Relaxed structures from a DFT study of Sn on Mo's site in free-standing monolayer 2H-MoS2

They can include metastable forms and reference structures, such as a clean host or a free molecule. Learned potentials proposed many of the starting structures, and made any amorphous part.

A slab (Mo35S72Sn, charge -2), relaxed in rev-vdW-DF2:
108
Lattice="19.0201 0 0 -9.5101 16.4719 0 0 0 19" pbc="T T F"
S 6.349 1.825 7.936
S 9.51 1.827 7.933
S 12.671 1.825 7.936
S -0.001 1.986 7.922
S -1.598 4.644 7.915
S 1.598 4.643 7.915
S 4.756 4.585 7.935
S 7.925 4.575 7.935
S 11.096 4.575 7.935
S 14.265 4.585 7.936
S -3.169 7.343 7.926
S 0.001 7.348 7.93
S 3.17 7.342 7.926
S 6.338 7.322 7.933
S 9.511 7.321 7.935
S 12.683 7.322 7.933
S -4.736 10.056 7.926
S -1.578 10.07 7.926
S 1.579 10.07 7.926
S 4.737 10.056 7.926
S 7.917 10.06 7.936
S 11.104 10.06 7.936
S -6.288 12.766 7.915
S -3.147 12.798 7.93
S 0 12.803 7.926
S 3.147 12.798 7.93
S 6.289 12.766 7.915
S -7.787 15.477 7.92
S -4.689 15.534 7.915
S -1.567 15.545 7.926
S 1.567 15.545 7.927
S 4.689 15.534 7.915
S 7.788 15.479 7.921
S 3.178 1.835 7.952
S 15.842 1.835 7.952
S 9.51 12.802 7.951
Mo 7.93 2.743 9.5
Mo 11.091 2.743 9.5
Mo 4.766 2.751 9.5
Mo 14.254 2.751 9.5
Mo -1.635 2.861 9.5
Mo 1.636 2.86 9.5
Mo -3.169 5.531 9.5
Mo 0 5.53 9.5
Mo 3.17 5.53 9.5
Mo 6.341 5.495 9.5
Mo 9.51 5.49 9.5
Mo 12.68 5.495 9.5
Mo -4.748 8.24 9.5
Mo 4.749 8.24 9.5
Mo 7.922 8.233 9.5
Mo 11.099 8.233 9.5
Mo -1.584 8.253 9.5
Mo 1.585 8.253 9.5
Mo -6.305 10.962 9.5
Mo -3.154 10.972 9.5
Mo 0 10.981 9.5
Mo 3.155 10.972 9.5
Mo 6.306 10.962 9.5
Mo 9.51 10.968 9.5
Mo -7.851 13.625 9.5
Mo 7.852 13.625 9.5
Mo -4.72 13.707 9.5
Mo -1.57 13.717 9.5
Mo 1.57 13.717 9.5
Mo 4.721 13.707 9.5
Sn -9.508 16.468 9.498
Mo -6.214 16.458 9.5
Mo -3.135 16.451 9.5
Mo 0 16.464 9.5
Mo 3.135 16.451 9.5
Mo 6.214 16.458 9.5
S 3.178 1.835 11.048
S 15.842 1.835 11.048
S 9.51 12.801 11.049
S 6.349 1.826 11.064
S 9.51 1.827 11.067
S 12.671 1.826 11.064
S -0.001 1.985 11.077
S -1.597 4.644 11.085
S 1.598 4.643 11.084
S 4.756 4.585 11.064
S 7.925 4.575 11.065
S 11.096 4.575 11.065
S 14.265 4.585 11.064
S -3.169 7.342 11.073
S 0.001 7.348 11.069
S 3.17 7.342 11.073
S 6.338 7.322 11.067
S 9.51 7.321 11.065
S 12.683 7.322 11.067
S -4.736 10.056 11.073
S -1.578 10.07 11.073
S 1.579 10.07 11.073
S 4.737 10.056 11.073
S 7.917 10.06 11.064
S 11.104 10.06 11.064
S -6.288 12.766 11.085
S -3.146 12.798 11.07
S 0 12.803 11.073
S 3.147 12.798 11.069
S 6.289 12.767 11.085
S -7.788 15.478 11.079
S -4.689 15.534 11.085
S -1.567 15.545 11.073
S 1.567 15.545 11.074
S 4.689 15.534 11.085
S 7.789 15.48 11.078

A slab (Mo80S162Sn, charge -2), relaxed in r2SCAN+rVV10:
243
Lattice="28.5506 0 0 -14.2753 24.7256 0 0 0 19" pbc="T T F"
S 6.361 1.826 7.949
S 9.527 1.828 7.945
S 12.693 1.829 7.944
S 15.858 1.829 7.944
S 19.024 1.829 7.945
S 22.19 1.826 7.949
S 0 1.98 7.937
S 4.762 4.595 7.949
S 7.934 4.58 7.946
S 11.105 4.579 7.945
S 14.275 4.578 7.945
S 17.446 4.579 7.945
S 20.617 4.581 7.946
S 23.789 4.595 7.949
S -1.601 4.655 7.931
S 1.601 4.654 7.931
S 6.347 7.336 7.945
S 9.518 7.328 7.945
S 12.69 7.326 7.945
S 15.861 7.326 7.945
S 19.033 7.328 7.945
S 22.204 7.336 7.945
S -3.178 7.365 7.941
S 0 7.369 7.944
S 3.178 7.364 7.94
S -4.76 10.09 7.943
S -1.586 10.099 7.942
S 1.587 10.098 7.942
S 4.76 10.09 7.943
S 7.931 10.077 7.944
S 11.103 10.073 7.945
S 14.275 10.073 7.945
S 17.448 10.074 7.945
S 20.62 10.077 7.944
S -6.34 12.823 7.943
S -3.17 12.83 7.942
S 0 12.833 7.942
S 3.17 12.83 7.942
S 6.34 12.823 7.943
S 9.514 12.819 7.944
S 12.688 12.819 7.945
S 15.863 12.819 7.945
S 19.037 12.819 7.944
S -7.917 15.558 7.943
S -4.749 15.565 7.942
S -1.583 15.57 7.942
S 1.583 15.57 7.942
S 4.749 15.565 7.942
S 7.917 15.558 7.943
S 11.096 15.561 7.945
S 14.275 15.564 7.946
S 17.455 15.561 7.945
S -9.486 18.291 7.941
S -6.323 18.302 7.942
S -3.161 18.309 7.942
S 0 18.311 7.942
S 3.162 18.309 7.942
S 6.323 18.302 7.941
S 9.486 18.291 7.941
S 12.677 18.304 7.949
S 15.874 18.304 7.949
S -11.045 21.012 7.931
S -7.894 21.041 7.944
S 7.894 21.041 7.944
S 11.045 21.012 7.931
S -4.736 21.05 7.942
S -1.579 21.056 7.942
S 1.579 21.056 7.942
S 4.737 21.05 7.942
S -12.56 23.736 7.937
S 12.561 23.736 7.937
S -9.444 23.785 7.931
S -6.308 23.795 7.941
S -3.157 23.803 7.943
S 0 23.805 7.943
S 3.158 23.803 7.943
S 6.309 23.795 7.941
S 9.444 23.785 7.931
S 3.186 1.839 7.964
S 25.365 1.84 7.964
S 14.276 21.046 7.964
Sn 0.001 -0.001 9.498
Mo 7.944 2.747 9.5
Mo 11.11 2.746 9.5
Mo 14.275 2.746 9.5
Mo 17.441 2.746 9.5
Mo 20.607 2.747 9.5
Mo 4.775 2.756 9.5
Mo 23.776 2.757 9.5
Mo -1.641 2.865 9.5
Mo 1.641 2.865 9.5
Mo -3.176 5.548 9.5
Mo 0 5.547 9.5
Mo 3.176 5.547 9.5
Mo 6.351 5.506 9.5
Mo 9.521 5.496 9.5
Mo 12.691 5.495 9.5
Mo 15.86 5.495 9.5
Mo 19.03 5.497 9.5
Mo 22.2 5.506 9.5
Mo 7.933 8.248 9.5
Mo 11.104 8.243 9.5
Mo 14.275 8.242 9.5
Mo 17.447 8.243 9.5
Mo 20.618 8.248 9.5
Mo -4.764 8.265 9.5
Mo -1.59 8.278 9.5
Mo 1.591 8.278 9.5
Mo 4.764 8.265 9.5
Mo -6.345 10.997 9.5
Mo -3.173 11.006 9.5
Mo 0 11.01 9.5
Mo 3.173 11.006 9.5
Mo 6.345 10.997 9.5
Mo 9.516 10.99 9.5
Mo 12.689 10.988 9.5
Mo 15.862 10.988 9.5
Mo 19.035 10.99 9.5
Mo -7.924 13.732 9.5
Mo -4.754 13.739 9.5
Mo -1.584 13.744 9.5
Mo 1.585 13.744 9.5
Mo 4.754 13.739 9.5
Mo 7.924 13.732 9.5
Mo 11.099 13.731 9.5
Mo 14.275 13.732 9.5
Mo 17.452 13.731 9.5
Mo -9.499 16.468 9.5
Mo -6.33 16.475 9.5
Mo -3.165 16.481 9.5
Mo 0 16.484 9.5
Mo 3.165 16.481 9.5
Mo 6.33 16.475 9.5
Mo 9.499 16.468 9.5
Mo 12.682 16.473 9.5
Mo 15.868 16.473 9.5
Mo -11.059 19.202 9.5
Mo -7.901 19.209 9.5
Mo -4.741 19.221 9.5
Mo -1.58 19.226 9.5
Mo 1.58 19.226 9.5
Mo 4.741 19.221 9.5
Mo 7.902 19.209 9.5
Mo 11.059 19.201 9.5
Mo 14.275 19.212 9.5
Mo -12.615 21.872 9.5
Mo 12.615 21.872 9.5
Mo -9.472 21.952 9.5
Mo -6.311 21.964 9.5
Mo -3.157 21.97 9.5
Mo 0 21.973 9.5
Mo 3.158 21.97 9.5
Mo 6.311 21.964 9.5
Mo 9.472 21.952 9.5
Mo -10.974 24.714 9.5
Mo -7.883 24.702 9.5
Mo -4.735 24.718 9.5
Mo -1.579 24.722 9.5
Mo 1.579 24.722 9.5
Mo 4.736 24.718 9.5
Mo 7.883 24.702 9.5
Mo 10.974 24.714 9.5
S 3.186 1.84 11.037
S 25.365 1.839 11.037
S 14.275 21.046 11.037
S 6.361 1.826 11.051
S 9.526 1.828 11.055
S 12.693 1.829 11.056
S 15.858 1.829 11.056
S 19.024 1.829 11.055
S 22.19 1.826 11.051
S 0 1.979 11.062
S 4.762 4.595 11.051
S 7.934 4.58 11.054
S 11.105 4.579 11.055
S 14.275 4.578 11.055
S 17.446 4.579 11.055
S 20.617 4.581 11.054
S 23.789 4.595 11.051
S -1.601 4.654 11.069
S 1.601 4.654 11.069
S 6.347 7.336 11.055
S 9.518 7.328 11.055
S 12.69 7.326 11.055
S 15.861 7.326 11.055
S 19.033 7.328 11.055
S 22.204 7.336 11.055
S -3.178 7.365 11.059
S 0 7.369 11.055
S 3.178 7.364 11.059
S -4.76 10.09 11.057
S -1.586 10.099 11.058
S 1.587 10.098 11.058
S 4.76 10.09 11.057
S 7.931 10.077 11.056
S 11.103 10.073 11.055
S 14.275 10.073 11.055
S 17.448 10.074 11.055
S 20.62 10.077 11.056
S -6.34 12.823 11.057
S -3.17 12.83 11.058
S 0 12.833 11.058
S 3.17 12.83 11.058
S 6.34 12.823 11.057
S 9.514 12.819 11.056
S 12.688 12.819 11.055
S 15.863 12.819 11.055
S 19.037 12.819 11.056
S -7.917 15.558 11.057
S -4.749 15.565 11.058
S -1.583 15.57 11.058
S 1.583 15.57 11.058
S 4.749 15.565 11.058
S 7.917 15.558 11.057
S 11.096 15.561 11.055
S 14.275 15.564 11.054
S 17.455 15.561 11.055
S -9.486 18.291 11.059
S -6.323 18.302 11.058
S -3.161 18.309 11.058
S 0 18.311 11.058
S 3.162 18.309 11.058
S 6.323 18.302 11.058
S 9.486 18.291 11.059
S 12.677 18.303 11.051
S 15.874 18.304 11.051
S -11.045 21.012 11.069
S -7.894 21.041 11.056
S 7.894 21.041 11.056
S 11.045 21.012 11.069
S -4.736 21.05 11.058
S -1.579 21.056 11.058
S 1.579 21.056 11.058
S 4.737 21.05 11.058
S -12.561 23.736 11.063
S 12.562 23.737 11.062
S -9.444 23.785 11.069
S -6.308 23.795 11.059
S -3.157 23.803 11.057
S 0 23.805 11.057
S 3.158 23.803 11.057
S 6.309 23.795 11.059
S 9.444 23.785 11.069
